Relaxed structures: Imma Zn2SnO4(010) [spinel (110)] on P4/nmm LaCuOSe(100)

2 cells of Zn2SnO4(010) on 3 of LaCuOSe(100), with [001] along [001]; the film is strained by +1.3% and +1.0% in the plane and −0.7% along its normal. The learned potential PET-MAD placed the film on the substrate, for up to three pairs of terminations. DFT then relaxed up to 6 Å on each side of the interface, with the rest of the substrate held and the rest of the film rigid, and the same atoms of each slab alone.

The interface (27 Cu, 27 La, 155 O, 27 Se, 32 Sn and 64 Zn atoms), relaxed in r2SCAN+rVV10:
332
Lattice="0 8.7482 0 -12.1277 0 0 0 0 56" pbc="T T F"
O -12.126 3.959 7.248
O -8.083 3.959 7.248
O -4.041 3.959 7.248
Se -10.101 7.376 7.184
Se -6.059 7.376 7.184
Se -2.016 7.376 7.184
La -10.105 2.94 7.427
La -6.062 2.94 7.427
La -2.02 2.94 7.427
Cu -12.121 8.452 7.776
Cu -8.078 8.452 7.776
Cu -4.035 8.452 7.776
La -8.084 5.516 9.114
La -4.042 5.516 9.114
La 0.001 5.516 9.114
O -10.106 4.322 9.213
O -6.063 4.322 9.213
O -2.021 4.322 9.213
Se -12.123 1.455 9.421
Se -8.08 1.455 9.421
Se -4.037 1.455 9.421
Cu -10.1 8.581 9.371
Cu -6.057 8.581 9.371
Cu -2.015 8.581 9.371
La -10.106 3.161 11.342
La -6.063 3.161 11.342
La -2.021 3.161 11.342
O -8.084 4.395 11.262
O -4.042 4.395 11.262
O 0.001 4.395 11.262
Se -10.103 7.193 11.345
Se -6.061 7.193 11.345
Se -2.018 7.193 11.345
Cu -12.123 8.653 11.364
Cu -8.08 8.653 11.364
Cu -4.038 8.653 11.364
Cu -10.106 0 13.326
Cu -6.064 0 13.326
Cu -2.021 0 13.326
Se -8.085 1.47 13.326
Se -4.043 1.47 13.326
Se 0 1.47 13.326
O -10.106 4.374 13.326
O -6.064 4.374 13.326
O -2.021 4.374 13.326
La -8.085 5.61 13.326
La -4.043 5.61 13.326
La 0 5.61 13.326
Cu -8.085 0 15.347
Cu -4.043 0 15.347
Cu 0 0 15.347
La -10.106 3.139 15.347
La -6.064 3.139 15.347
La -2.021 3.139 15.347
O -8.085 4.374 15.347
O -4.043 4.374 15.347
O 0 4.374 15.347
Se -10.106 7.278 15.347
Se -6.064 7.278 15.347
Se -2.021 7.278 15.347
Cu -10.106 0 17.369
Cu -6.064 0 17.369
Cu -2.021 0 17.369
Se -8.085 1.47 17.369
Se -4.043 1.47 17.369
Se 0 1.47 17.369
O -10.106 4.374 17.369
O -6.064 4.374 17.369
O -2.021 4.374 17.369
La -8.085 5.61 17.369
La -4.043 5.61 17.369
La 0 5.61 17.369
Cu -4.042 8.509 19.167
Se -6.1 7.145 19.314
Se -1.984 7.145 19.312
Cu -8.072 8.659 19.338
Cu -0.012 8.66 19.34
La -10.107 3.203 19.399
La -6.056 3.163 19.377
La -2.031 3.163 19.376
Se -10.106 7.194 19.372
O -12.12 4.417 19.482
O -8.095 4.417 19.482
O -4.044 4.394 19.472
Se -4.046 1.391 21.04
Cu -10.11 0.067 21.125
Se -12.115 1.588 21.238
Se -8.101 1.586 21.239
Cu -6.013 8.539 21.212
Cu -2.091 8.533 21.212
O -6.089 4.165 21.564
O -2.001 4.165 21.563
O -10.108 4.328 21.65
La -8.008 5.386 21.667
La -0.082 5.385 21.667
La -4.045 5.312 21.751
Cu -4.05 8.413 22.75
Cu -8.027 8.505 22.698
Cu -0.072 8.505 22.691
Se -10.113 7.587 23.299
La -5.878 2.417 23.375
La -2.214 2.414 23.374
Se -6.099 7.408 23.427
Se -1.997 7.407 23.426
La -10.11 2.807 23.46
O -4.045 3.767 23.473
O -8.041 3.972 23.821
O -0.051 3.971 23.822
O -4.047 1.205 24.487
O -10.112 1.815 25.581
O -6.831 2.19 25.569
O -1.265 2.19 25.569
Sn -4.049 8.36 25.597
Sn -7.311 4.123 25.73
Sn -0.785 4.123 25.73
Sn -10.113 8.557 25.77
O -7.13 6.053 25.93
O -0.966 6.053 25.929
O -4.048 6.441 25.894
O -10.112 6.592 26.072
O -5.426 8.611 27.149
O -2.672 8.611 27.149
Zn -7.017 1.088 27.223
Zn -1.081 1.088 27.223
Zn -5.578 6.277 27.197
Zn -2.518 6.278 27.197
Zn -10.113 2.806 27.337
O -11.655 4.047 27.315
O -8.57 4.047 27.314
O -5.699 4.145 27.289
O -2.399 4.145 27.288
Zn -11.644 6.394 27.301
Zn -8.58 6.395 27.301
O -11.552 8.648 27.261
O -8.674 8.648 27.261
Zn -4.048 3.25 27.667
O -7.095 6.205 28.728
O -1.003 6.205 28.727
O -4.049 6.485 28.69
Sn -4.049 8.525 28.741
Sn -7.101 4.163 28.826
Sn -0.997 4.163 28.825
O -10.113 6.511 28.78
Sn -10.113 8.531 28.828
O -4.049 1.826 28.936
O -7.07 2.116 28.924
O -1.028 2.116 28.924
O -10.113 1.806 28.983
O -5.449 8.539 30.324
O -2.65 8.539 30.324
Zn -5.579 1.947 30.369
Zn -2.519 1.947 30.369
Zn -11.641 1.957 30.372
Zn -8.585 1.957 30.372
O -11.725 4.142 30.37
O -8.502 4.142 30.37
O -5.662 4.153 30.354
O -2.437 4.153 30.354
Zn -10.113 5.376 30.38
Zn -4.049 5.41 30.356
Zn -7.076 7.314 30.361
Zn -1.023 7.314 30.361
O -11.537 8.544 30.369
O -8.69 8.544 30.369
O -10.114 1.831 31.795
O -4.05 1.831 31.795
O -7.081 2.109 31.794
O -1.017 2.109 31.794
Sn -7.081 4.157 31.901
Sn -1.018 4.157 31.901
Sn -10.114 8.531 31.9
Sn -4.05 8.531 31.9
O -7.081 6.205 32.006
O -1.018 6.205 32.006
O -10.113 6.483 32.007
O -4.049 6.483 32.007
Zn -7.081 1.01 33.449
Zn -1.017 1.01 33.449
Zn -10.113 2.931 33.449
Zn -4.049 2.931 33.449
O -11.731 4.162 33.449
O -8.495 4.162 33.449
O -5.668 4.162 33.449
O -2.432 4.162 33.449
Zn -11.629 6.344 33.45
Zn -8.597 6.345 33.448
Zn -5.566 6.344 33.45
Zn -2.533 6.345 33.448
O -11.528 8.526 33.449
O -8.699 8.528 33.448
O -5.464 8.526 33.449
O -2.635 8.528 33.448
O -7.082 6.205 34.892
O -1.018 6.205 34.892
O -10.113 6.483 34.891
O -4.049 6.483 34.891
Sn -7.082 4.157 34.997
Sn -1.018 4.157 34.997
Sn -10.113 8.531 34.997
Sn -4.05 8.531 34.997
O -10.113 1.831 35.103
O -4.05 1.831 35.103
O -7.081 2.109 35.104
O -1.017 2.109 35.104
Zn -11.629 1.971 36.545
Zn -8.598 1.97 36.546
Zn -5.565 1.971 36.545
Zn -2.534 1.97 36.546
O -11.731 4.154 36.545
O -8.496 4.152 36.546
O -5.667 4.154 36.545
O -2.432 4.152 36.546
Zn -10.113 5.384 36.545
Zn -4.049 5.384 36.545
Zn -7.081 7.305 36.545
Zn -1.017 7.305 36.545
O -11.527 8.536 36.545
O -8.7 8.536 36.545
O -5.464 8.536 36.545
O -2.636 8.536 36.545
O -10.114 1.831 37.988
O -4.05 1.831 37.988
O -7.081 2.109 37.987
O -1.017 2.109 37.987
Sn -7.081 4.157 38.094
Sn -1.018 4.157 38.094
Sn -10.114 8.531 38.094
Sn -4.05 8.531 38.094
O -7.081 6.205 38.199
O -1.018 6.205 38.199
O -10.113 6.483 38.2
O -4.049 6.483 38.2
Zn -7.081 1.01 39.642
Zn -1.017 1.01 39.642
Zn -10.113 2.931 39.642
Zn -4.049 2.931 39.642
O -11.731 4.162 39.642
O -8.495 4.162 39.642
O -5.668 4.162 39.642
O -2.432 4.162 39.642
Zn -11.629 6.344 39.643
Zn -8.597 6.345 39.641
Zn -5.566 6.344 39.643
Zn -2.533 6.345 39.641
O -11.528 8.526 39.642
O -8.699 8.528 39.642
O -5.464 8.526 39.642
O -2.635 8.528 39.642
O -7.082 6.205 41.085
O -1.018 6.205 41.085
O -10.113 6.483 41.084
O -4.049 6.483 41.084
Sn -7.082 4.157 41.19
Sn -1.018 4.157 41.19
Sn -10.113 8.531 41.19
Sn -4.05 8.531 41.19
O -10.113 1.831 41.296
O -4.05 1.831 41.296
O -7.081 2.109 41.297
O -1.017 2.109 41.297
Zn -11.629 1.971 42.738
Zn -8.598 1.97 42.739
Zn -5.565 1.971 42.738
Zn -2.534 1.97 42.739
O -11.731 4.154 42.738
O -8.496 4.152 42.739
O -5.667 4.154 42.738
O -2.432 4.152 42.739
Zn -10.113 5.384 42.739
Zn -4.049 5.384 42.739
Zn -7.081 7.305 42.739
Zn -1.017 7.305 42.739
O -11.527 8.536 42.739
O -8.7 8.536 42.738
O -5.464 8.536 42.739
O -2.636 8.536 42.738
O -10.114 1.831 44.181
O -4.05 1.831 44.181
O -7.081 2.109 44.18
O -1.017 2.109 44.18
Sn -7.081 4.157 44.287
Sn -1.018 4.157 44.287
Sn -10.114 8.531 44.287
Sn -4.05 8.531 44.287
O -7.082 6.211 44.365
O -1.018 6.211 44.365
O -10.115 6.477 44.365
O -4.051 6.477 44.365
Zn -7.082 0.932 45.737
Zn -1.018 0.932 45.737
Zn -10.113 3.006 45.739
Zn -4.049 3.006 45.739
O -11.738 4.224 45.831
O -8.49 4.224 45.83
O -5.674 4.224 45.831
O -2.426 4.224 45.83
Zn -11.629 6.344 45.777
Zn -8.597 6.344 45.776
Zn -5.565 6.344 45.777
Zn -2.533 6.344 45.776
O -11.522 8.464 45.83
O -8.705 8.463 45.829
O -5.458 8.464 45.83
O -2.641 8.463 45.829
O -10.113 1.814 47.293
O -4.05 1.814 47.293
O -7.083 2.124 47.292
O -1.019 2.124 47.292
O -7.083 6.239 47.285
O -1.019 6.239 47.285
O -10.113 6.446 47.284
O -4.049 6.446 47.284
Sn -7.082 4.199 47.473
Sn -1.018 4.199 47.473
Sn -10.112 8.486 47.472
Sn -4.048 8.486 47.472
Zn -10.112 4.902 48.396
Zn -4.048 4.902 48.396
Zn -7.08 7.784 48.396
Zn -1.016 7.784 48.396
Zn -11.63 1.969 48.57
Zn -8.598 1.968 48.573
Zn -5.567 1.969 48.57
Zn -2.534 1.968 48.573
O -11.598 0.035 48.822
O -8.628 0.034 48.824
O -5.534 0.035 48.822
O -2.564 0.034 48.824
O -11.659 3.904 48.823
O -8.566 3.902 48.825
O -5.595 3.904 48.823
O -2.502 3.902 48.825

The strained slab of Imma Zn2SnO4(010) [spinel (110)] alone (128 O, 32 Sn and 64 Zn atoms), relaxed in r2SCAN+rVV10:
224
Lattice="0 8.7482 0 -12.1277 0 0 0 0 38.4" pbc="T T F"
O -10.113 1.947 7.595
O -4.049 1.947 7.595
O -7.081 1.991 7.595
O -1.017 1.992 7.595
O -7.081 5.824 7.682
O -1.017 5.824 7.682
O -10.113 6.863 7.682
O -4.049 6.863 7.682
Sn -10.113 0.062 7.835
Sn -4.05 0.062 7.835
Sn -7.082 3.877 7.835
Sn -1.018 3.877 7.835
Zn -11.629 6.343 9.054
Zn -8.597 6.344 9.054
Zn -5.565 6.343 9.054
Zn -2.533 6.344 9.054
Zn -7.082 1.046 9.324
Zn -1.018 1.046 9.324
Zn -10.114 2.893 9.324
Zn -4.05 2.893 9.324
O -11.698 4.12 9.296
O -8.53 4.12 9.295
O -5.634 4.12 9.296
O -2.466 4.12 9.295
O -11.562 8.567 9.295
O -8.666 8.567 9.296
O -5.498 8.567 9.295
O -2.602 8.567 9.296
O -7.082 6.249 10.595
O -1.019 6.248 10.595
O -10.114 6.438 10.595
O -4.05 6.438 10.595
Sn -7.083 4.228 10.824
Sn -1.019 4.228 10.824
Sn -10.115 8.459 10.824
Sn -4.051 8.459 10.824
O -10.114 1.77 10.941
O -4.051 1.77 10.941
O -7.082 2.168 10.941
O -1.019 2.168 10.941
Zn -11.63 1.97 12.342
Zn -8.599 1.969 12.342
Zn -5.566 1.97 12.342
Zn -2.535 1.969 12.342
O -11.73 4.183 12.35
O -8.499 4.183 12.349
O -5.667 4.183 12.35
O -2.436 4.183 12.349
Zn -10.115 5.408 12.314
Zn -4.051 5.407 12.314
Zn -7.083 7.279 12.313
Zn -1.019 7.279 12.313
O -11.531 8.504 12.349
O -8.698 8.504 12.35
O -5.468 8.504 12.349
O -2.635 8.504 12.35
O -10.115 1.831 13.781
O -4.051 1.831 13.781
O -7.083 2.108 13.78
O -1.019 2.108 13.78
Sn -7.083 4.156 13.886
Sn -1.019 4.156 13.886
Sn -10.116 8.53 13.886
Sn -4.052 8.53 13.886
O -7.083 6.205 13.992
O -1.019 6.205 13.992
O -10.115 6.482 13.993
O -4.051 6.482 13.993
Zn -7.083 1.01 15.435
Zn -1.019 1.01 15.435
Zn -10.115 2.931 15.435
Zn -4.051 2.931 15.435
O -11.733 4.161 15.434
O -8.497 4.162 15.435
O -5.669 4.161 15.434
O -2.433 4.162 15.435
Zn -11.631 6.343 15.435
Zn -8.599 6.344 15.434
Zn -5.567 6.343 15.435
Zn -2.535 6.344 15.434
O -11.53 8.526 15.435
O -8.701 8.528 15.434
O -5.466 8.526 15.435
O -2.637 8.528 15.434
O -7.083 6.205 16.878
O -1.02 6.205 16.878
O -10.115 6.482 16.877
O -4.051 6.482 16.877
Sn -7.084 4.156 16.983
Sn -1.02 4.156 16.983
Sn -10.115 8.53 16.983
Sn -4.051 8.53 16.983
O -10.115 1.831 17.088
O -4.051 1.831 17.088
O -7.083 2.108 17.09
O -1.019 2.108 17.09
Zn -11.63 1.97 18.531
Zn -8.599 1.969 18.532
Zn -5.567 1.97 18.531
Zn -2.535 1.969 18.532
O -11.733 4.154 18.531
O -8.498 4.152 18.532
O -5.669 4.154 18.531
O -2.434 4.152 18.532
Zn -10.115 5.384 18.531
Zn -4.051 5.384 18.531
Zn -7.083 7.305 18.531
Zn -1.019 7.305 18.531
O -11.529 8.536 18.531
O -8.701 8.535 18.531
O -5.465 8.536 18.531
O -2.637 8.535 18.531
O -10.115 1.831 19.974
O -4.051 1.831 19.974
O -7.083 2.108 19.973
O -1.019 2.108 19.973
Sn -7.083 4.156 20.08
Sn -1.019 4.156 20.08
Sn -10.116 8.53 20.079
Sn -4.052 8.53 20.079
O -7.083 6.205 20.185
O -1.019 6.205 20.185
O -10.115 6.482 20.186
O -4.051 6.482 20.186
Zn -7.083 1.01 21.628
Zn -1.019 1.01 21.628
Zn -10.115 2.931 21.628
Zn -4.051 2.931 21.628
O -11.733 4.161 21.628
O -8.497 4.162 21.628
O -5.669 4.161 21.628
O -2.433 4.162 21.628
Zn -11.631 6.343 21.629
Zn -8.599 6.344 21.627
Zn -5.567 6.343 21.629
Zn -2.535 6.344 21.627
O -11.53 8.526 21.628
O -8.701 8.528 21.628
O -5.466 8.526 21.628
O -2.637 8.528 21.628
O -7.083 6.205 23.071
O -1.02 6.205 23.071
O -10.115 6.482 23.07
O -4.051 6.482 23.07
Sn -7.084 4.156 23.176
Sn -1.02 4.156 23.176
Sn -10.115 8.53 23.176
Sn -4.051 8.53 23.176
O -10.115 1.831 23.282
O -4.051 1.831 23.282
O -7.083 2.108 23.283
O -1.019 2.108 23.283
Zn -11.63 1.97 24.724
Zn -8.599 1.969 24.725
Zn -5.567 1.97 24.724
Zn -2.535 1.969 24.725
O -11.733 4.154 24.724
O -8.498 4.152 24.725
O -5.669 4.154 24.724
O -2.434 4.152 24.725
Zn -10.115 5.384 24.725
Zn -4.051 5.384 24.725
Zn -7.083 7.305 24.724
Zn -1.019 7.305 24.724
O -11.529 8.536 24.725
O -8.701 8.535 24.724
O -5.465 8.536 24.725
O -2.637 8.535 24.724
O -10.115 1.831 26.167
O -4.051 1.831 26.167
O -7.083 2.108 26.166
O -1.019 2.108 26.166
Sn -7.083 4.156 26.273
Sn -1.019 4.156 26.273
Sn -10.116 8.53 26.273
Sn -4.052 8.53 26.273
O -7.084 6.211 26.351
O -1.02 6.211 26.351
O -10.117 6.476 26.351
O -4.053 6.476 26.351
Zn -7.083 0.931 27.723
Zn -1.02 0.931 27.723
Zn -10.115 3.006 27.725
Zn -4.051 3.006 27.725
O -11.739 4.224 27.816
O -8.492 4.223 27.816
O -5.676 4.224 27.816
O -2.428 4.223 27.816
Zn -11.631 6.344 27.763
Zn -8.599 6.343 27.762
Zn -5.567 6.344 27.763
Zn -2.535 6.343 27.762
O -11.523 8.463 27.816
O -8.707 8.463 27.815
O -5.46 8.463 27.816
O -2.643 8.463 27.815
O -10.115 1.814 29.279
O -4.051 1.814 29.279
O -7.085 2.123 29.278
O -1.021 2.123 29.278
O -7.085 6.238 29.271
O -1.021 6.238 29.271
O -10.115 6.446 29.27
O -4.051 6.446 29.27
Sn -7.084 4.198 29.459
Sn -1.02 4.198 29.459
Sn -10.114 8.486 29.458
Sn -4.05 8.486 29.458
Zn -10.114 4.901 30.382
Zn -4.05 4.901 30.382
Zn -7.082 7.784 30.382
Zn -1.018 7.784 30.382
Zn -11.632 1.969 30.556
Zn -8.6 1.967 30.559
Zn -5.568 1.969 30.556
Zn -2.536 1.967 30.559
O -11.6 0.034 30.808
O -8.63 0.034 30.81
O -5.536 0.034 30.808
O -2.566 0.034 30.81
O -11.661 3.903 30.809
O -8.568 3.901 30.811
O -5.597 3.903 30.809
O -2.504 3.901 30.811

The interface (27 Cu, 27 La, 155 O, 27 Se, 32 Sn and 64 Zn atoms), relaxed in r2SCAN+rVV10:
332
Lattice="0 8.7482 0 -12.1277 0 0 0 0 56" pbc="T T F"
Se -10.101 7.376 7.291
Se -6.059 7.376 7.291
Se -2.016 7.376 7.291
O -12.126 3.959 7.355
O -8.083 3.959 7.355
O -4.041 3.959 7.355
La -10.105 2.94 7.534
La -6.062 2.94 7.534
La -2.02 2.94 7.534
Cu -12.121 8.452 7.883
Cu -8.078 8.452 7.883
Cu -4.035 8.452 7.883
La -8.084 5.516 9.221
La -4.042 5.516 9.221
La 0.001 5.516 9.221
O -10.106 4.322 9.32
O -6.063 4.322 9.32
O -2.021 4.322 9.32
Se -12.123 1.455 9.528
Se -8.08 1.455 9.528
Se -4.037 1.455 9.528
Cu -10.1 8.581 9.478
Cu -6.057 8.581 9.478
Cu -2.015 8.581 9.478
La -10.106 3.161 11.449
La -6.063 3.161 11.449
La -2.021 3.161 11.449
O -8.084 4.395 11.37
O -4.042 4.395 11.37
O 0.001 4.395 11.37
Se -10.103 7.193 11.452
Se -6.061 7.193 11.452
Se -2.018 7.193 11.452
Cu -12.123 8.653 11.471
Cu -8.08 8.653 11.471
Cu -4.038 8.653 11.471
Cu -10.106 0 13.433
Cu -6.064 0 13.433
Cu -2.021 0 13.433
Se -8.085 1.47 13.433
Se -4.043 1.47 13.433
Se 0 1.47 13.433
O -10.106 4.374 13.433
O -6.064 4.374 13.433
O -2.021 4.374 13.433
La -8.085 5.61 13.433
La -4.043 5.61 13.433
La 0 5.61 13.433
Cu -8.085 0 15.454
Cu -4.043 0 15.454
Cu 0 0 15.454
La -10.106 3.139 15.454
La -6.064 3.139 15.454
La -2.021 3.139 15.454
O -8.085 4.374 15.454
O -4.043 4.374 15.454
O 0 4.374 15.454
Se -10.106 7.278 15.454
Se -6.064 7.278 15.454
Se -2.021 7.278 15.454
Cu -10.106 0 17.476
Cu -6.064 0 17.476
Cu -2.021 0 17.476
Se -8.085 1.47 17.476
Se -4.043 1.47 17.476
Se 0 1.47 17.476
O -10.106 4.374 17.476
O -6.064 4.374 17.476
O -2.021 4.374 17.476
La -8.085 5.61 17.476
La -4.043 5.61 17.476
La 0 5.61 17.476
Cu -8.056 8.535 19.27
Cu -4.073 8.535 19.271
Cu 0 8.524 19.323
Se -10.085 7.097 19.387
Se -6.064 7.088 19.429
Se -2.043 7.097 19.387
La -6.066 3.198 19.509
La -10.185 3.26 19.533
La -1.944 3.26 19.533
O 0 4.362 19.467
O -8.089 4.396 19.718
O -4.041 4.396 19.717
Cu -10.031 0.082 20.949
Cu -2.097 0.085 20.945
Cu -6.067 8.745 21.106
Se -4.101 1.493 21.249
Se -0.001 1.476 21.186
Se -8.031 1.491 21.252
O -6.066 4.023 21.938
O -10.232 4.061 21.989
O -1.9 4.061 21.987
La -8.157 5.109 21.989
La -3.975 5.108 21.987
Cu 0 8.204 22.321
Cu -4.135 8.351 22.637
Cu -7.992 8.355 22.651
La -0.002 5.029 23.038
Se -10.072 7.44 23.202
Se -2.057 7.441 23.199
Se -6.063 7.275 23.341
La -10.006 2.126 23.464
La -2.127 2.127 23.46
La -6.067 2.563 23.796
O -8.225 3.546 23.937
O -3.911 3.545 23.935
O -0.004 2.99 24.077
O -10.71 5.414 25.41
O -1.438 5.413 25.41
O -10.571 0.983 25.524
O -7.585 0.997 25.505
O -4.568 0.999 25.507
O -1.579 0.986 25.524
Zn -8.987 4.468 25.597
Zn -3.159 4.466 25.598
O -7.572 5.744 25.598
O -4.575 5.741 25.601
Zn -10.561 7.531 25.602
Zn -1.589 7.531 25.601
Zn -7.555 7.701 25.581
Zn -4.596 7.7 25.58
Zn -0.009 2.071 25.867
Zn -6.077 1.522 26.689
Sn -0.011 5.357 26.849
O -0.011 7.462 26.822
Sn -9.118 1.115 26.906
Sn -3.033 1.116 26.905
Sn -6.075 5.508 26.895
O -9.111 7.807 26.915
O -3.039 7.808 26.912
O -6.075 7.628 26.987
O -9.111 3.147 27.079
O -3.04 3.147 27.081
O -6.076 3.43 27.056
O -0.011 3.366 27.237
O -10.503 1.09 28.509
O -7.645 1.131 28.466
O -4.506 1.131 28.467
O -1.648 1.09 28.509
Zn -7.628 3.359 28.529
Zn -4.523 3.359 28.53
O -10.735 5.453 28.485
O -7.471 5.462 28.526
O -4.68 5.462 28.527
O -1.416 5.454 28.484
Zn -9.111 6.646 28.527
Zn -3.04 6.647 28.526
Zn -0.012 8.608 28.499
Zn -10.608 3.291 28.574
Zn -1.543 3.291 28.574
Zn -6.075 8.564 28.687
O -6.076 3.4 29.944
Sn -9.102 1.085 30.044
Sn -3.049 1.085 30.044
O -9.098 3.13 29.958
O -3.053 3.13 29.959
O -0.012 3.431 29.991
Sn -0.012 5.477 30.029
Sn -6.075 5.439 30.062
O -0.011 7.52 30.149
O -9.087 7.796 30.148
O -3.064 7.796 30.148
O -6.075 7.483 30.231
O -10.522 1.083 31.598
O -7.693 1.085 31.597
O -4.458 1.083 31.598
O -1.629 1.085 31.597
Zn -6.075 2.315 31.598
Zn -0.011 2.315 31.598
Zn -9.107 4.236 31.598
Zn -3.043 4.236 31.598
O -10.725 5.467 31.597
O -7.489 5.467 31.598
O -4.662 5.467 31.597
O -1.426 5.467 31.598
Zn -10.623 7.649 31.598
Zn -7.591 7.65 31.597
Zn -4.559 7.649 31.598
Zn -1.527 7.65 31.597
O -6.076 7.51 33.04
O -0.012 7.51 33.04
O -9.107 7.788 33.039
O -3.043 7.788 33.039
Sn -9.107 1.088 33.146
Sn -3.043 1.088 33.146
Sn -6.076 5.462 33.146
Sn -0.012 5.462 33.146
O -9.107 3.136 33.251
O -3.043 3.136 33.251
O -6.075 3.414 33.252
O -0.011 3.414 33.252
O -10.521 1.093 34.694
O -7.694 1.093 34.694
O -4.458 1.093 34.694
O -1.63 1.093 34.694
Zn -10.623 3.276 34.693
Zn -7.591 3.275 34.695
Zn -4.559 3.276 34.693
Zn -1.528 3.275 34.695
O -10.725 5.459 34.694
O -7.49 5.457 34.694
O -4.661 5.459 34.694
O -1.426 5.457 34.694
Zn -9.107 6.689 34.694
Zn -3.043 6.689 34.694
Zn -6.075 8.61 34.694
Zn -0.011 8.61 34.694
O -9.108 3.136 36.137
O -3.044 3.136 36.137
O -6.075 3.414 36.136
O -0.011 3.414 36.136
Sn -9.108 1.088 36.242
Sn -3.044 1.088 36.242
Sn -6.075 5.462 36.242
Sn -0.012 5.462 36.242
O -6.075 7.51 36.348
O -0.012 7.51 36.348
O -9.107 7.788 36.349
O -3.043 7.788 36.349
O -10.522 1.083 37.791
O -7.693 1.085 37.79
O -4.458 1.083 37.791
O -1.629 1.085 37.79
Zn -6.075 2.315 37.791
Zn -0.011 2.315 37.791
Zn -9.107 4.236 37.791
Zn -3.043 4.236 37.791
O -10.725 5.467 37.79
O -7.489 5.467 37.791
O -4.662 5.467 37.79
O -1.426 5.467 37.791
Zn -10.623 7.649 37.791
Zn -7.591 7.65 37.79
Zn -4.559 7.649 37.791
Zn -1.527 7.65 37.79
O -6.076 7.51 39.233
O -0.012 7.51 39.233
O -9.107 7.788 39.233
O -3.043 7.788 39.233
Sn -9.107 1.088 39.339
Sn -3.043 1.088 39.339
Sn -6.076 5.462 39.339
Sn -0.012 5.462 39.339
O -9.107 3.136 39.444
O -3.043 3.136 39.444
O -6.075 3.414 39.445
O -0.011 3.414 39.445
O -10.521 1.093 40.887
O -7.694 1.093 40.887
O -4.458 1.093 40.887
O -1.63 1.093 40.887
Zn -10.623 3.276 40.886
Zn -7.591 3.275 40.888
Zn -4.559 3.276 40.886
Zn -1.528 3.275 40.888
O -10.725 5.459 40.887
O -7.49 5.457 40.888
O -4.661 5.459 40.887
O -1.426 5.457 40.888
Zn -9.107 6.689 40.887
Zn -3.043 6.689 40.887
Zn -6.075 8.61 40.887
Zn -0.011 8.61 40.887
O -9.108 3.136 42.33
O -3.044 3.136 42.33
O -6.075 3.414 42.329
O -0.011 3.414 42.329
Sn -9.108 1.088 42.435
Sn -3.044 1.088 42.435
Sn -6.075 5.462 42.435
Sn -0.012 5.462 42.435
O -6.075 7.51 42.541
O -0.012 7.51 42.541
O -9.107 7.788 42.542
O -3.043 7.788 42.542
O -10.525 1.112 43.972
O -7.689 1.113 43.972
O -4.461 1.112 43.972
O -1.625 1.113 43.972
Zn -6.074 2.344 44.012
Zn -0.011 2.344 44.012
Zn -9.107 4.206 44.012
Zn -3.043 4.206 44.012
O -10.721 5.437 43.971
O -7.493 5.438 43.972
O -4.658 5.437 43.971
O -1.429 5.438 43.972
Zn -10.62 7.647 43.982
Zn -4.557 7.647 43.982
Zn -7.589 7.651 43.981
Zn -1.525 7.651 43.981
O -6.075 7.455 45.385
O -0.011 7.455 45.385
O -9.106 7.842 45.388
O -3.042 7.842 45.388
Sn -9.107 1.153 45.5
Sn -3.043 1.153 45.5
Sn -6.075 5.396 45.5
Sn -0.011 5.396 45.5
O -9.108 3.179 45.725
O -3.044 3.179 45.725
O -6.077 3.37 45.724
O -0.013 3.37 45.724
O -10.562 1.059 47.029
O -7.651 1.06 47.028
O -4.498 1.059 47.029
O -1.587 1.06 47.028
O -10.682 5.49 47.027
O -7.529 5.49 47.029
O -4.618 5.49 47.027
O -1.466 5.49 47.029
Zn -9.105 6.726 47.016
Zn -3.041 6.726 47.016
Zn -6.074 8.571 47.013
Zn -0.011 8.571 47.013
Zn -10.617 3.277 47.259
Zn -7.586 3.272 47.261
Zn -4.554 3.277 47.259
Zn -1.522 3.272 47.261
Sn -9.106 0.818 48.489
Sn -3.043 0.818 48.489
Sn -6.073 5.732 48.489
Sn -0.009 5.732 48.489
O -9.105 2.767 48.628
O -3.041 2.767 48.628
O -6.069 3.781 48.625
O -0.006 3.781 48.625
O -6.07 7.619 48.727
O -0.007 7.619 48.727
O -9.104 7.68 48.731
O -3.041 7.68 48.731
